Relaxed structures: TiN(001) on NaCl(001) (rock salt structure)

The metal film is strained to fit the substrate, and the learned potential PET-MAD placed it. DFT then relaxed the substrate's upper half and the film's two nearest planes, with the rest of the film rigid.

The substrate's slab alone (15 Cl and 15 Na atoms), relaxed in r2SCAN+rVV10:
30
Lattice="3.9366 7.8732 0 -7.8732 3.9366 0 0 0 26.357" pbc="T T F"
Cl -7.872 3.937 5.5
Cl -3.935 3.937 5.5
Cl 0.001 3.937 5.5
Cl -3.935 7.873 5.5
Cl 0.001 7.873 5.5
Na -1.966 1.969 5.595
Na -5.903 5.905 5.595
Na -1.966 5.905 5.595
Na 1.97 5.905 5.595
Na -1.966 9.842 5.595
Na 0 0 8.342
Cl -1.968 1.968 8.342
Na -3.937 3.937 8.342
Na 0 3.937 8.342
Cl -5.905 5.905 8.342
Cl -1.968 5.905 8.342
Cl 1.968 5.905 8.342
Na -3.937 7.873 8.342
Na 0 7.873 8.342
Cl -1.968 9.841 8.342
Na -1.956 1.976 11.089
Na -5.893 5.913 11.089
Na -1.956 5.913 11.089
Na 1.98 5.913 11.089
Na -1.956 9.849 11.089
Cl -7.863 3.943 11.181
Cl -3.926 3.943 11.181
Cl 0.01 3.943 11.181
Cl -3.926 7.88 11.181
Cl 0.01 7.88 11.181

The strained film alone (36 N and 36 Ti atoms), relaxed in r2SCAN+rVV10:
72
Lattice="3.9366 7.8732 0 -7.8732 3.9366 0 0 0 26.357" pbc="T T F"
N -0.867 0.712 13.378
N -3.491 2.025 13.378
N -6.115 3.337 13.378
N 0.445 3.337 13.378
N -2.179 4.649 13.378
N -4.803 5.961 13.378
N 1.758 5.961 13.378
N -0.867 7.273 13.378
N -3.491 8.586 13.378
Ti -1.522 2.681 13.543
Ti -4.147 3.993 13.543
Ti -6.771 5.305 13.543
Ti -0.21 5.305 13.543
Ti -2.835 6.617 13.543
Ti -5.459 7.93 13.543
Ti 1.102 7.93 13.543
Ti -1.522 9.242 13.543
Ti -4.147 10.554 13.543
Ti -0.867 0.713 15.561
Ti -3.491 2.025 15.561
N -1.523 2.681 15.556
Ti -6.115 3.337 15.561
Ti 0.446 3.337 15.561
N -4.147 3.993 15.556
Ti -2.179 4.649 15.561
N -6.771 5.305 15.556
N -0.21 5.305 15.556
Ti -4.803 5.962 15.561
Ti 1.758 5.962 15.561
N -2.835 6.618 15.556
Ti -0.867 7.274 15.561
N -5.459 7.93 15.556
N 1.102 7.93 15.556
Ti -3.491 8.586 15.561
N -1.523 9.242 15.556
N -4.147 10.554 15.556
N -0.867 0.712 17.695
N -3.491 2.024 17.695
Ti -1.523 2.68 17.695
N -6.116 3.337 17.695
N 0.445 3.337 17.695
Ti -4.147 3.993 17.695
N -2.179 4.649 17.695
Ti -6.772 5.305 17.695
Ti -0.211 5.305 17.695
N -4.804 5.961 17.695
N 1.757 5.961 17.695
Ti -2.835 6.617 17.695
N -0.867 7.273 17.695
Ti -5.46 7.929 17.695
Ti 1.101 7.929 17.695
N -3.491 8.585 17.695
Ti -1.523 9.242 17.695
Ti -4.148 10.554 17.695
Ti -0.867 0.712 19.808
Ti -3.491 2.024 19.808
N -1.523 2.68 19.808
Ti -6.116 3.337 19.808
Ti 0.445 3.337 19.808
N -4.147 3.993 19.808
Ti -2.179 4.649 19.808
N -6.772 5.305 19.808
N -0.211 5.305 19.808
Ti -4.804 5.961 19.808
Ti 1.757 5.961 19.808
N -2.835 6.617 19.808
Ti -0.867 7.273 19.808
N -5.46 7.929 19.808
N 1.101 7.929 19.808
Ti -3.491 8.585 19.808
N -1.523 9.242 19.808
N -4.148 10.554 19.808
